Relaxed structures from a DFT study of the fcc Cu(111) / Ca-terminated CrB-type CaSi(010) junction

They can include metastable forms and reference structures, such as a clean host or a free molecule. Learned potentials proposed many of the starting structures, and made any amorphous part.

The stack (12 Ca, 27 Cu and 12 Si atoms), relaxed in r2SCAN under constraints:
51
Lattice="4.4615 0 0 0 7.6935 0 0 0 38" pbc="T T F"
Cu 1.514 0 6.5
Cu 3.744 1.282 6.5
Cu 1.514 2.565 6.5
Cu 3.744 3.847 6.5
Cu 1.514 5.129 6.5
Cu 3.744 6.411 6.5
Cu 2.995 0 8.54
Cu 0.765 1.282 8.54
Cu 2.995 2.565 8.54
Cu 0.765 3.847 8.54
Cu 2.995 5.129 8.54
Cu 0.765 6.411 8.54
Cu 4.457 0 10.559
Cu 2.248 1.306 10.551
Cu 0.01 2.574 10.589
Cu 2.25 3.846 10.599
Cu 0.01 5.119 10.589
Cu 2.248 6.387 10.551
Cu 1.527 7.693 12.493
Cu 3.696 1.281 12.628
Cu 1.503 2.567 12.634
Cu 1.503 5.126 12.634
Cu 3.696 6.412 12.628
Cu 3.701 3.846 12.708
Cu 0.816 1.169 14.475
Cu 0.815 6.523 14.476
Cu 0.829 3.845 14.617
Ca 3.048 2.019 15.85
Ca 3.048 5.668 15.851
Si 0.817 7.69 16.673
Si 0.819 3.843 16.896
Si 0.823 1.884 18.26
Si 0.823 5.801 18.261
Ca 3.053 7.689 18.943
Ca 3.053 3.842 19.004
Ca 0.825 1.908 21.377
Ca 0.825 5.771 21.378
Si 3.056 3.839 22.159
Si 3.056 7.686 22.159
Si 3.057 1.916 23.625
Si 3.057 5.762 23.625
Ca 0.826 3.839 24.391
Ca 0.826 7.686 24.391
Ca 3.057 1.916 26.783
Ca 3.057 5.762 26.783
Si 0.826 3.839 27.549
Si 0.826 7.686 27.549
Si 0.826 1.916 29.023
Si 0.826 5.762 29.023
Ca 3.057 3.839 29.789
Ca 3.057 7.686 29.789

The stack (12 Ca, 27 Cu and 12 Si atoms), relaxed in r2SCAN under constraints:
51
Lattice="4.4615 0 0 0 7.6935 0 0 0 38" pbc="T T F"
Cu 1.514 0 6.5
Cu 3.744 1.282 6.5
Cu 1.514 2.565 6.5
Cu 3.744 3.847 6.5
Cu 1.514 5.129 6.5
Cu 3.744 6.411 6.5
Cu 2.995 0 8.54
Cu 0.765 1.282 8.54
Cu 2.995 2.565 8.54
Cu 0.765 3.847 8.54
Cu 2.995 5.129 8.54
Cu 0.765 6.411 8.54
Cu 4.442 0.001 10.552
Cu 2.238 1.299 10.553
Cu 0.015 2.573 10.597
Cu 2.253 3.847 10.589
Cu 0.015 5.122 10.596
Cu 2.238 6.396 10.553
Cu 1.44 0.002 12.499
Cu 3.732 1.283 12.629
Cu 1.478 2.571 12.64
Cu 1.478 5.126 12.639
Cu 3.732 6.412 12.629
Cu 3.74 3.848 12.71
Cu 2.165 1.172 14.487
Cu 2.165 6.525 14.486
Cu 2.156 3.85 14.627
Ca 4.396 2.027 15.858
Ca 4.396 5.678 15.859
Si 2.167 0.006 16.684
Si 2.165 3.853 16.904
Si 2.163 1.895 18.27
Si 2.163 5.811 18.27
Ca 4.395 0.007 18.952
Ca 4.395 3.853 19.012
Ca 2.168 1.922 21.386
Ca 2.168 5.785 21.386
Si 4.398 0.007 22.168
Si 4.399 3.854 22.168
Si 4.4 1.931 23.634
Si 4.4 5.778 23.634
Ca 2.169 0.008 24.4
Ca 2.169 3.854 24.4
Ca 4.4 1.931 26.792
Ca 4.4 5.778 26.792
Si 2.169 0.008 27.557
Si 2.169 3.854 27.557
Si 2.169 1.931 29.032
Si 2.169 5.778 29.032
Ca 4.4 0.008 29.798
Ca 4.4 3.854 29.798

The stack (12 Ca, 27 Cu and 12 Si atoms), relaxed in r2SCAN under constraints:
51
Lattice="4.4615 0 0 0 7.6935 0 0 0 38" pbc="T T F"
Cu 1.514 0 6.5
Cu 3.744 1.282 6.5
Cu 1.514 2.565 6.5
Cu 3.744 3.847 6.5
Cu 1.514 5.129 6.5
Cu 3.744 6.411 6.5
Cu 2.995 0 8.54
Cu 0.765 1.282 8.54
Cu 2.995 2.565 8.54
Cu 0.765 3.847 8.54
Cu 2.995 5.129 8.54
Cu 0.765 6.411 8.54
Cu 2.239 6.413 10.537
Cu 4.459 0.009 10.569
Cu 2.256 1.308 10.581
Cu 0.021 2.564 10.608
Cu 2.257 3.819 10.577
Cu 4.458 5.12 10.567
Cu 1.52 0.03 12.528
Cu 1.521 5.099 12.519
Cu 3.669 6.411 12.601
Cu 3.71 1.282 12.696
Cu 1.498 2.564 12.71
Cu 3.71 3.847 12.69
Cu 0.827 6.405 14.356
Cu 0.839 1.12 14.603
Cu 0.838 4.014 14.593
Ca 3.069 2.597 15.812
Ca 3.067 6.461 15.93
Si 0.841 0.71 16.869
Si 0.841 4.501 16.851
Si 0.845 6.449 18.275
Si 0.847 2.608 18.362
Ca 3.078 0.688 19.029
Ca 3.078 4.523 19.024
Ca 0.855 2.605 21.443
Ca 0.855 6.45 21.424
Si 3.088 0.676 22.211
Si 3.088 4.532 22.211
Si 3.091 2.604 23.677
Si 3.091 6.451 23.677
Ca 0.86 0.681 24.443
Ca 0.86 4.527 24.443
Ca 3.091 2.604 26.835
Ca 3.091 6.451 26.835
Si 0.86 0.681 27.601
Si 0.86 4.527 27.601
Si 0.86 2.604 29.075
Si 0.86 6.451 29.075
Ca 3.091 0.681 29.841
Ca 3.091 4.527 29.841

The stack (12 Ca, 27 Cu and 12 Si atoms), relaxed in r2SCAN under constraints:
51
Lattice="4.4615 0 0 0 7.6935 0 0 0 38" pbc="T T F"
Cu 1.514 0 6.5
Cu 3.744 1.282 6.5
Cu 1.514 2.565 6.5
Cu 3.744 3.847 6.5
Cu 1.514 5.129 6.5
Cu 3.744 6.411 6.5
Cu 2.995 0 8.54
Cu 0.765 1.282 8.54
Cu 2.995 2.565 8.54
Cu 0.765 3.847 8.54
Cu 2.995 5.129 8.54
Cu 0.765 6.411 8.54
Cu 2.257 3.812 10.535
Cu 4.439 5.127 10.528
Cu 2.257 6.442 10.534
Cu 0.012 0.01 10.618
Cu 2.263 1.281 10.622
Cu 0.013 2.55 10.618
Cu 1.474 5.128 12.403
Cu 1.497 2.623 12.644
Cu 1.498 7.629 12.64
Cu 3.711 3.844 12.654
Cu 3.711 6.405 12.658
Cu 3.728 1.278 12.848
Cu 0.38 5.118 14.505
Cu 2.586 5.117 14.495
Cu 1.461 1.274 14.57
Ca 3.705 2.967 15.77
Ca 3.704 7.267 15.768
Si 1.481 5.115 16.616
Si 1.477 1.269 16.851
Si 1.48 3.249 18.173
Si 1.48 6.982 18.172
Ca 3.712 1.267 18.944
Ca 3.712 5.114 18.894
Ca 1.489 3.197 21.307
Ca 1.489 7.02 21.306
Si 3.721 1.261 22.071
Si 3.721 5.108 22.073
Si 3.724 3.184 23.541
Si 3.724 7.031 23.541
Ca 1.494 1.261 24.307
Ca 1.494 5.107 24.307
Ca 3.724 3.184 26.699
Ca 3.724 7.031 26.699
Si 1.494 1.261 27.465
Si 1.494 5.107 27.465
Si 1.494 3.184 28.939
Si 1.494 7.031 28.939
Ca 3.724 1.261 29.705
Ca 3.724 5.107 29.705

The stack (12 Ca, 28 Cu and 12 Si atoms), relaxed in r2SCAN under constraints:
52
Lattice="4.4615 0 0 0 7.6935 0 0 0 38" pbc="T T F"
Cu 1.514 0 6.5
Cu 3.744 1.282 6.5
Cu 1.514 2.565 6.5
Cu 3.744 3.847 6.5
Cu 1.514 5.129 6.5
Cu 3.744 6.411 6.5
Cu 2.995 0 8.54
Cu 0.765 1.282 8.54
Cu 2.995 2.565 8.54
Cu 0.765 3.847 8.54
Cu 2.995 5.129 8.54
Cu 0.765 6.411 8.54
Cu 4.447 0 10.544
Cu 2.233 1.308 10.553
Cu 0.022 2.581 10.586
Cu 2.26 3.847 10.624
Cu 0.022 5.113 10.586
Cu 2.233 6.385 10.553
Cu 1.469 0 12.492
Cu 3.701 1.328 12.573
Cu 3.701 6.365 12.573
Cu 1.502 2.581 12.687
Cu 3.722 3.847 12.726
Cu 1.502 5.112 12.687
Cu 2.923 0 14.437
Cu 0.713 1.202 14.537
Cu 0.713 6.491 14.537
Cu 0.765 3.847 14.713
Ca 2.971 2.134 16.106
Ca 2.971 5.559 16.106
Si 0.744 0 16.73
Si 0.738 3.847 17.044
Si 0.75 1.864 18.39
Si 0.75 5.83 18.39
Ca 2.98 0 19.099
Ca 2.978 3.847 19.163
Ca 0.75 1.913 21.511
Ca 0.75 5.781 21.511
Si 2.982 0 22.296
Si 2.982 3.847 22.295
Si 2.983 1.924 23.761
Si 2.983 5.77 23.761
Ca 0.752 0 24.526
Ca 0.752 3.847 24.526
Ca 2.983 1.924 26.918
Ca 2.983 5.77 26.918
Si 0.752 0 27.684
Si 0.752 3.847 27.684
Si 0.752 1.924 29.159
Si 0.752 5.77 29.159
Ca 2.983 0 29.924
Ca 2.983 3.847 29.924

The stack (12 Ca, 28 Cu and 12 Si atoms), relaxed in r2SCAN under constraints:
52
Lattice="4.4615 0 0 0 7.6935 0 0 0 38" pbc="T T F"
Cu 1.514 0 6.5
Cu 3.744 1.282 6.5
Cu 1.514 2.565 6.5
Cu 3.744 3.847 6.5
Cu 1.514 5.129 6.5
Cu 3.744 6.411 6.5
Cu 2.995 0 8.54
Cu 0.765 1.282 8.54
Cu 2.995 2.565 8.54
Cu 0.765 3.847 8.54
Cu 2.995 5.129 8.54
Cu 0.765 6.411 8.54
Cu 2.213 3.847 10.542
Cu 0.022 0 10.607
Cu 2.253 1.265 10.594
Cu 0.001 2.542 10.554
Cu 0.001 5.152 10.554
Cu 2.253 6.428 10.594
Cu 3.705 3.847 12.497
Cu 1.479 2.52 12.579
Cu 1.479 5.173 12.579
Cu 1.48 0 12.726
Cu 3.694 1.263 12.689
Cu 3.694 6.43 12.689
Cu 2.262 3.846 14.45
Cu 0.013 2.643 14.548
Cu 0.013 5.049 14.548
Cu 4.435 -0.001 14.72
Ca 2.227 1.714 16.116
Ca 2.227 5.978 16.117
Si 4.458 3.846 16.737
Si 0 7.693 17.052
Si 4.454 1.982 18.398
Si 4.454 5.709 18.398
Ca 2.225 3.846 19.109
Ca 2.226 7.693 19.173
Ca 4.461 1.933 21.521
Ca 4.461 5.759 21.521
Si 2.231 3.846 22.305
Si 2.231 7.692 22.305
Si 2.232 1.922 23.77
Si 2.232 5.769 23.77
Ca 0.002 3.846 24.536
Ca 0.002 7.692 24.536
Ca 2.232 1.922 26.927
Ca 2.232 5.769 26.927
Si 0.002 3.846 27.693
Si 0.002 7.692 27.693
Si 0.002 1.922 29.168
Si 0.002 5.769 29.168
Ca 2.232 3.846 29.934
Ca 2.232 7.692 29.934

The stack (12 Ca, 30 Cu and 12 Si atoms), relaxed in r2SCAN under constraints:
54
Lattice="4.4615 0 0 0 7.6935 0 0 0 38" pbc="T T F"
Cu 1.514 0 6.5
Cu 3.744 1.282 6.5
Cu 1.514 2.565 6.5
Cu 3.744 3.847 6.5
Cu 1.514 5.129 6.5
Cu 3.744 6.411 6.5
Cu 2.995 0 8.54
Cu 0.765 1.282 8.54
Cu 2.995 2.565 8.54
Cu 0.765 3.847 8.54
Cu 2.995 5.129 8.54
Cu 0.765 6.411 8.54
Cu 2.251 1.29 10.55
Cu 0.005 2.564 10.597
Cu 2.252 3.838 10.551
Cu 4.456 5.142 10.601
Cu 2.255 6.409 10.56
Cu 4.454 7.678 10.599
Cu 1.526 0.015 12.523
Cu 1.528 5.107 12.531
Cu 1.523 2.564 12.575
Cu 3.709 1.251 12.652
Cu 3.713 3.874 12.654
Cu 3.655 6.41 12.79
Cu 0.958 6.412 14.433
Cu 0.858 1.226 14.517
Cu 0.859 3.892 14.531
Cu 3.067 2.558 14.659
Cu 3.107 5.06 15.126
Cu 3.108 0.06 15.162
Ca 0.847 2.516 16.984
Ca 0.848 6.366 17.032
Si 3.082 0.563 17.697
Si 3.082 4.475 17.692
Si 3.08 2.519 19.154
Si 3.079 6.365 19.227
Ca 0.85 0.6 19.948
Ca 0.85 4.435 19.947
Ca 3.081 2.513 22.318
Ca 3.081 6.359 22.334
Si 0.85 0.593 23.104
Si 0.85 4.431 23.104
Si 0.85 2.512 24.572
Si 0.85 6.359 24.572
Ca 3.081 0.589 25.338
Ca 3.081 4.435 25.338
Ca 0.85 2.512 27.73
Ca 0.85 6.359 27.73
Si 3.081 0.589 28.496
Si 3.081 4.435 28.496
Si 3.081 2.512 29.971
Si 3.081 6.359 29.971
Ca 0.85 0.589 30.736
Ca 0.85 4.435 30.736

The stack (12 Ca, 29 Cu and 12 Si atoms), relaxed in r2SCAN under constraints:
53
Lattice="4.4615 0 0 0 7.6935 0 0 0 38" pbc="T T F"
Cu 1.514 0 6.5
Cu 3.744 1.282 6.5
Cu 1.514 2.565 6.5
Cu 3.744 3.847 6.5
Cu 1.514 5.129 6.5
Cu 3.744 6.411 6.5
Cu 2.995 0 8.54
Cu 0.765 1.282 8.54
Cu 2.995 2.565 8.54
Cu 0.765 3.847 8.54
Cu 2.995 5.129 8.54
Cu 0.765 6.411 8.54
Cu 2.207 1.282 10.549
Cu 4.456 2.584 10.543
Cu 4.456 7.674 10.542
Cu 2.257 3.877 10.612
Cu 0.051 5.129 10.6
Cu 2.257 6.381 10.612
Cu 3.695 1.282 12.49
Cu 1.432 2.604 12.558
Cu 3.764 3.903 12.642
Cu 3.764 6.353 12.642
Cu 1.431 7.652 12.558
Cu 1.532 5.128 12.907
Cu 2.927 2.564 14.413
Cu 2.927 7.692 14.413
Cu 0.686 1.281 14.535
Cu 0.698 3.689 14.864
Cu 0.698 6.567 14.865
Ca 2.924 5.128 16.222
Ca 2.92 1.28 16.776
Si 0.69 3.268 17.272
Si 0.69 6.987 17.272
Si 0.688 1.281 18.75
Si 0.689 5.127 18.8
Ca 2.919 3.235 19.522
Ca 2.919 7.02 19.522
Ca 0.687 1.28 21.893
Ca 0.687 5.127 21.901
Si 2.918 3.201 22.677
Si 2.918 7.053 22.678
Si 2.917 1.28 24.143
Si 2.917 5.127 24.143
Ca 0.686 3.203 24.909
Ca 0.686 7.05 24.909
Ca 2.917 1.28 27.3
Ca 2.917 5.127 27.3
Si 0.686 3.203 28.066
Si 0.686 7.05 28.066
Si 0.686 1.28 29.541
Si 0.686 5.127 29.541
Ca 2.917 3.203 30.307
Ca 2.917 7.05 30.307

One of the parted halves (30 Cu atoms), relaxed in r2SCAN with the first 12 atoms held:
30
Lattice="4.4615 0 0 0 7.6935 0 0 0 38" pbc="T T F"
Cu 1.514 0 6.5
Cu 3.744 1.282 6.5
Cu 1.514 2.565 6.5
Cu 3.744 3.847 6.5
Cu 1.514 5.129 6.5
Cu 3.744 6.411 6.5
Cu 2.995 0 8.54
Cu 0.765 1.282 8.54
Cu 2.995 2.565 8.54
Cu 0.765 3.847 8.54
Cu 2.995 5.129 8.54
Cu 0.765 6.411 8.54
Cu 0.016 0 10.574
Cu 2.245 1.282 10.575
Cu 0.016 2.565 10.575
Cu 2.246 3.847 10.575
Cu 0.014 5.13 10.574
Cu 2.245 6.411 10.574
Cu 1.496 0.001 12.611
Cu 3.726 1.282 12.612
Cu 1.496 2.564 12.612
Cu 3.726 3.847 12.612
Cu 1.496 5.13 12.612
Cu 3.727 6.412 12.612
Cu 2.985 0.001 14.627
Cu 0.754 1.282 14.628
Cu 2.984 2.565 14.628
Cu 0.753 3.846 14.628
Cu 2.985 5.129 14.628
Cu 0.756 6.411 14.628

One of the parted halves (12 Ca and 12 Si atoms), relaxed in r2SCAN with the first 12 atoms held:
24
Lattice="4.4615 0 0 0 7.6935 0 0 0 38" pbc="T T F"
Si 3.057 1.916 23.625
Si 3.057 5.762 23.625
Ca 0.826 3.839 24.391
Ca 0.826 7.686 24.391
Ca 3.057 1.916 26.783
Ca 3.057 5.762 26.783
Si 0.826 3.839 27.549
Si 0.826 7.686 27.549
Si 0.826 1.916 29.023
Si 0.826 5.762 29.023
Ca 3.057 3.839 29.789
Ca 3.057 7.686 29.789
Ca 3.06 1.916 16.06
Ca 3.059 5.763 16.063
Si 0.829 3.839 16.743
Si 0.83 7.686 16.745
Si 0.824 1.917 18.223
Si 0.824 5.763 18.225
Ca 3.057 3.839 19
Ca 3.057 7.687 19.001
Ca 0.828 1.915 21.392
Ca 0.828 5.763 21.392
Si 3.059 3.839 22.149
Si 3.058 7.686 22.15
